Relaxed surfaces of AgNaK2Al4S8 (P212121)

Miller indices refer to the conventional cell with roughly a = 6.4 Å, b = 12.6 Å, c = 17.9 Å. A slab's termination, or an adsorbate's site, needn't be the most stable one. Unless it was free, the lattice is the bulk crystal's, which may come from another functional.

A (001) slab (4 Ag, 16 Al, 8 K, 4 Na and 32 S atoms), relaxed in r2SCAN+rVV10 with the first 28 atoms held:
64
Lattice="6.4065 0 0 0 12.5992 0 0 0 31.6717" pbc="T T F"
Na 4.622 6.358 12.325
Ag 4.959 12.558 12.304
Al 1.668 3.487 12.537
Al 1.507 9.783 12.556
S 2.523 11.767 12.946
S 0.712 5.475 12.993
K 5.195 3.223 14.289
K 4.398 9.619 14.349
S 2.204 2.453 14.424
S 0.993 8.747 14.446
Al 1.691 0.291 14.735
Al 1.522 6.58 14.801
S 5.886 12.427 14.874
S 3.716 6.077 14.97
S 2.69 12.377 16.702
S 0.52 6.127 16.797
Al 4.884 0.28 16.871
Al 4.716 6.591 16.937
S 5.413 2.447 17.226
S 4.203 8.753 17.247
K 2.009 3.32 17.322
K 1.212 9.522 17.383
S 3.884 5.467 18.725
S 5.695 11.775 18.679
Al 4.899 3.484 19.115
Al 4.738 9.786 19.135
Na 1.785 0.059 19.347
Ag 1.447 6.258 19.368
K 1.057 9.017 7.846
S 0.623 12.355 7.806
K 1.848 2.792 7.988
S 2.221 5.99 8.2
S 5.237 3.748 8.282
S 4.064 10.049 8.295
Al 5.144 11.94 8.637
Al 4.079 5.462 9.102
S 3.908 0.728 9.847
S 5.528 7.046 9.784
Al 4.971 2.668 10.181
Al 4.595 9.029 10.193
Na 1.482 12.373 10.387
Ag 1.505 6.489 10.575
S 3.553 4.067 11.295
S 6.098 10.368 11.288
S 0.299 2.062 11.463
S 2.93 8.413 11.554
S 3.477 2.113 20.118
S 6.107 8.361 20.208
S 0.309 4.068 20.383
S 2.853 10.367 20.377
Ag 4.902 0.19 21.097
Na 4.925 6.073 21.285
Al 1.812 2.729 21.478
Al 1.435 8.967 21.491
S 2.499 7.028 21.825
S 0.878 0.747 21.888
Al 2.328 11.761 22.569
Al 1.263 5.64 23.034
S 2.343 3.749 23.377
S 1.17 10.047 23.39
S 4.186 12.289 23.471
K 4.559 9.091 23.683
K 5.35 2.717 23.826
S 5.784 6.056 23.866

A (011) slab (4 Ag, 16 Al, 8 K, 4 Na and 32 S atoms), relaxed in r2SCAN+rVV10 with the first 23 atoms held:
64
Lattice="6.4065 0 0 0 21.8436 0 0 0 26.3434" pbc="T T F"
S 2.69 2.787 11.389
Al 4.894 13.478 11.469
Al 1.535 18.862 11.467
S 3.369 9.783 11.821
S 2.683 13.859 11.767
Al 4.884 2.939 11.898
S 5.695 0.826 12.038
Al 1.668 8.329 12.017
S 3.037 20.478 11.982
S 2.204 6.191 12.262
K 4.415 17.583 12.693
K 5.195 6.745 12.812
Na 1.785 0.789 13.145
Ag 1.756 11.684 13.143
S 5.726 12.665 13.419
S 1 17.917 13.4
S 5.413 3.899 13.872
S 0.712 9.103 13.905
Na 4.622 10.158 14.241
Ag 4.65 21.087 14.215
K 1.194 15.049 14.364
K 2.009 4.323 14.641
S 4.197 15.632 15.02
S 4.084 9.281 8.077
K 4.183 2.988 8.244
S 2.015 5.156 8.481
Ag 2.991 7.277 8.528
S 4.25 0.008 8.57
Na 5.992 6.645 8.587
Na 5.075 17.484 9.009
K 1.863 11.24 9.21
K 1.274 0.397 9.411
S 5.272 12.105 9.782
Al 4.826 9.887 10.057
S 2.523 17.3 10.058
S 0.252 8.599 10.326
S 6.192 19.496 10.27
S 5.82 4.377 10.462
Al 1.665 4.682 10.639
Al 4.685 21.224 10.585
S 5.839 15.459 10.845
Al 1.603 15.542 10.909
S 0.677 20.979 15.207
S 3.383 1.304 15.302
Al 4.803 13.493 15.336
S 3.012 12.091 15.405
Al 1.546 18.944 15.388
S 3.665 7.876 15.592
S 3.798 19.118 15.747
Al 4.937 2.815 15.816
Al 1.444 8.312 15.888
Al 5.06 17.371 16.043
Al 4.749 6.243 16.528
S 0.518 6.366 16.625
Al 1.196 11.751 16.617
Al 1.795 0.449 16.75
S 0.633 17.5 16.881
S 6.289 13.445 16.981
S 0.205 2.129 17.126
S 3.952 4.374 17.288
S 0.805 9.801 17.425
Ag 1.474 4.133 17.619
K 5.352 21.014 18.3
S 2.256 21.349 18.578

A (010) slab (4 Ag, 16 Al, 8 K, 4 Na and 32 S atoms), relaxed in r2SCAN+rVV10 with the first 20 atoms held:
64
Lattice="6.4065 0 0 0 17.8439 0 0 0 28.7413" pbc="T T F"
S 6.157 0.067 12.218
S 3.037 8.783 12.237
S 5.695 10.54 13.547
S 2.523 16.272 13.538
Al 4.725 3.426 14.091
Al 1.512 5.562 14.08
S 2.69 12.517 14.148
S 5.886 14.345 14.198
Na 1.419 0.95 14.312
Ag 4.959 16.915 14.329
Ag 4.65 7.993 14.412
Na 1.785 9.872 14.429
S 3.724 5.423 14.543
S 0.513 3.595 14.593
Al 4.884 12.348 14.651
Al 1.691 14.484 14.662
S 3.915 1.618 15.195
S 0.68 7.35 15.203
S 3.453 8.989 16.523
S 0.166 17.705 16.505
Na 4.209 9.53 8.442
S 2.574 3.603 8.612
S 5.754 5.346 8.65
S 5.482 1.51 8.774
Ag 1.522 1.303 8.88
S 2.517 7.297 8.906
Al 4.708 3.53 9.272
Al 1.462 5.398 9.273
S 4.062 11.694 10.114
S 6.136 8.977 10.322
S 0.897 14.776 10.344
S 2.864 17.687 10.311
Al 4.706 0.94 10.809
Al 1.571 7.919 10.833
K 4.26 14.672 10.886
K 1.133 11.909 11.072
K 4.58 6.307 11.395
Al 4.652 10.201 11.537
Al 1.372 16.44 11.542
K 1.33 2.728 11.599
S 4.448 3.08 11.712
S 1.234 5.808 11.734
S 5.161 12.002 17.029
S 1.969 14.73 17.007
K 1.873 11.65 17.143
Al 4.958 1.279 17.204
Al 1.831 7.518 17.199
K 5.03 15.228 17.347
K 2.07 2.987 17.669
K 5.35 5.75 17.855
Al 4.904 9.862 17.932
Al 1.633 16.841 17.909
S 3.474 0.055 18.419
S 2.306 5.854 18.398
S 0.34 8.765 18.431
S 5.548 2.772 18.627
Al 4.901 12.452 19.469
Al 1.742 14.32 19.469
S 0.686 16.219 19.836
Ag 1.681 10.225 19.862
S 4.128 10.432 19.968
S 0.629 12.524 20.129
S 3.855 14.268 20.092
Na 5.401 0.608 20.299

A (102) slab (8 Ag, 32 Al, 16 K, 8 Na and 64 S atoms), relaxed in r2SCAN+rVV10 with the first 53 atoms held:
128
Lattice="12.5992 0 0 0 21.9676 0 0 0 25.394" pbc="T T F"
Al 0.28 1.616 10.645
Al 9.113 7.296 10.6
Al 2.816 7.218 10.742
Al 6.009 12.647 10.691
Al 3.487 18.202 10.708
S 5.467 3.705 10.913
S 0.824 14.633 10.912
S 8.452 16.563 11.114
S 10.465 5.589 11.223
S 2.447 1.595 11.281
S 10.146 9.141 11.266
S 3.847 12.6 11.289
S 4.166 16.153 11.331
S 8.747 20.146 11.274
S 2.152 5.179 11.441
S 7.124 7.108 11.643
S 11.767 18.036 11.641
Al 9.786 3.539 11.847
Al 9.116 14.524 11.813
Al 12.308 9.094 11.864
Al 6.58 20.126 11.91
Al 3.484 3.43 11.966
Al 6.02 9.049 12.039
Al 2.813 14.446 11.954
Al 0.291 19.974 12.009
S 0.223 11.275 12.199
S 2.453 19.423 12.244
S 6.127 0.364 12.261
S 3.853 8.453 12.262
S 11.775 2.611 12.357
S 7.132 13.615 12.41
Ag 0.042 5.29 12.995
Na 6.358 16.307 12.984
K 9.28 11.382 13.115
K 9.522 0.437 13.164
Ag 12.558 16.093 13.246
Na 6.241 5.11 13.281
S 10.447 14.585 13.637
S 8.434 3.494 13.663
S 0.172 7.918 13.741
K 3.077 10.965 13.797
S 6.077 18.983 13.791
K 3.32 21.89 13.776
K 9.377 7.039 13.961
S 6.472 10.087 14.017
K 9.619 18.082 13.982
S 12.377 20.989 13.968
S 4.147 3.419 14.121
S 2.134 14.51 14.095
Ag 6.258 1.912 14.513
Na 12.541 12.895 14.477
K 2.98 6.623 14.644
K 3.223 17.568 14.595
K 9 15.348 8.133
K 9.536 4.388 8.205
S 10.348 18.386 8.334
S 8.827 7.356 8.409
S 0.312 12.124 8.355
K 10.24 0.239 8.524
S 5.959 0.896 8.487
K 3.346 3.215 8.523
Na 6.365 8.312 8.524
K 3.198 14.672 8.565
S 12.53 2.597 8.681
S 3.834 7.167 8.742
K 9.368 10.636 8.7
S 6.308 13.632 8.698
Na 7.213 20.459 8.743
S 2.319 18.053 8.782
Ag 0.163 19.313 8.814
Ag 0.287 9.869 8.923
K 3.351 10.341 9.372
Na 12.577 16.62 9.396
K 3.312 21.242 9.382
Na 0.088 5.124 9.687
Ag 5.534 5.964 9.988
Ag 6.276 15.741 9.982
S 0.701 7.922 10.189
S 10.15 13.294 10.249
S 5.519 19.068 10.218
S 8.75 2.287 10.301
S 6.513 10.443 10.337
S 12.437 21.373 10.338
Al 6.547 1.698 10.436
Al 12.358 12.687 10.45
Al 9.827 18.336 10.484
Ag 6.393 12.693 14.833
Na 0.025 1.67 14.853
S 0.828 4.288 15.289
S 5.482 15.289 15.334
S 6.488 6.699 15.433
S 10.327 9.696 15.41
S 12.476 17.648 15.37
S 8.621 20.588 15.47
Al 12.44 8.96 15.765
Al 9.781 14.556 15.839
Al 6.477 19.982 15.805
Al 9.08 3.501 15.85
Al 0.305 19.861 15.893
Al 2.86 3.479 16.026
Al 6.041 8.894 15.954
Al 3.458 14.453 15.989
S 5.489 0.002 16.287
S 0.895 10.913 16.259
Al 12.158 5.679 16.43
S 8.415 12.843 16.404
S 10.447 1.82 16.462
S 10.017 5.428 16.536
S 8.838 16.477 16.501
Al 6.687 16.719 16.497
S 2.477 19.812 16.518
Al 5.817 4.989 16.64
S 3.898 8.776 16.644
Al 8.797 10.689 16.597
S 4.277 12.447 16.617
Al 0.487 15.911 16.567
Al 10.128 21.634 16.63
S 2.097 1.506 16.774
Al 2.978 10.708 16.84
Al 3.397 21.735 16.839
S 7.085 3.239 16.873
S 11.738 14.239 16.893
S 0.417 7.464 17.297
S 3.79 4.916 17.428
S 2.481 15.805 17.436
S 5.865 18.513 17.365
S 11.729 20.591 17.627
S 7.26 9.627 17.658
